Relaxed crystal structures

LiGaAs2O7 (C2), relaxed in r2SCAN:
{"group": "C2", "cell": {"a": 6.655, "b": 8.19, "c": 4.703, "beta": 104.18}, "sites": [["Li", "2a", 0, 0, 0], ["Ga", "2a", 0, 0.3752, 0], ["As", "4c", 0.215, 0.7152, 0.4066], ["O", "2b", 0, 0.8015, 0.5], ["O", "4c", 0.1068, 0.1945, 0.2736], ["O", "4c", 0.1629, 0.5308, 0.2634], ["O", "4c", 0.25, 0.3577, 0.8336]]}

GaAlSiO4 (P63), relaxed in r2SCAN:
{"group": "P6_3", "cell": {"a": 5.1, "c": 8.945}, "sites": [["Ga", "2a", 0, 0, 0.3], ["Al", "2b", "1/3", "2/3", 0.0347], ["Si", "2b", "1/3", "2/3", 0.4069], ["O", "6c", 0.6274, 0.0124, 0.9639], ["O", "2b", "1/3", "2/3", 0.227]]}

Ba2GaTaO6 (R-3m), relaxed in r2SCAN:
{"group": "R-3m", "cell": {"a": 5.712, "c": 28.099}, "sites": [["Ba", "3a", 0, 0, 0], ["Ba", "3b", 0, 0, 0.5], ["Ba", "6c", 0, 0, 0.2551], ["Ta", "6c", 0, 0, 0.1225], ["Ga", "6c", 0, 0, 0.371], ["O", "9e", 0.5, 0, 0], ["O", "9d", 0.5, 0, 0.5], ["O", "18h", 0.1649, 0.8351, 0.0849]]}

Ba2GaTaO6 (Cmcm), relaxed in r2SCAN:
{"group": "Cmcm", "cell": {"a": 8.083, "b": 11.436, "c": 5.698}, "sites": [["Ba", "8g", 0.2573, 0.3781, 0.25], ["Ga", "4c", 0, 0.119, 0.25], ["Ta", "4c", 0, 0.6311, 0.25], ["O", "4a", 0, 0, 0], ["O", "4b", 0, 0.5, 0], ["O", "8f", 0, 0.2517, 0.9994], ["O", "8g", 0.2546, 0.1258, 0.25]]}

SrLaGaO4 (I4mm), relaxed in r2SCAN:
{"group": "I4mm", "cell": {"a": 3.848, "c": 12.576}, "sites": [["Ga", "2a", 0, 0, 0], ["La", "2a", 0, 0, 0.3517], ["Sr", "2a", 0, 0, 0.6353], ["O", "4b", 0, 0.5, 0.9883], ["O", "2a", 0, 0, 0.1614], ["O", "2a", 0, 0, 0.8284]]}

Na3GaTeO6 (C2), relaxed in r2SCAN:
{"group": "C2", "cell": {"a": 5.271, "b": 9.099, "c": 5.615, "beta": 108.34}, "sites": [["Te", "2a", 0, 0, 0], ["Ga", "2a", 0, 0.336, 0], ["Na", "2b", 0, 0.5177, 0.5], ["Na", "2b", 0, 0.1741, 0.5], ["Na", "2b", 0, 0.8153, 0.5], ["O", "4c", 0.1915, 0.163, 0.2051], ["O", "4c", 0.7696, 0.9798, 0.2089], ["O", "4c", 0.2538, 0.8605, 0.2097]]}

Ba2GaTaO6 (R-3m), relaxed in r2SCAN:
{"group": "R-3m", "cell": {"a": 5.801, "c": 28.579}, "sites": [["Ba", "6c", 0, 0, 0.1323], ["Ba", "6c", 0, 0, 0.2834], ["Ga", "3a", 0, 0, 0], ["Ga", "3b", 0, 0, 0.5], ["Ta", "6c", 0, 0, 0.407], ["O", "18h", 0.485, 0.515, 0.1219], ["O", "18h", 0.5004, 0.4996, 0.2939]]}
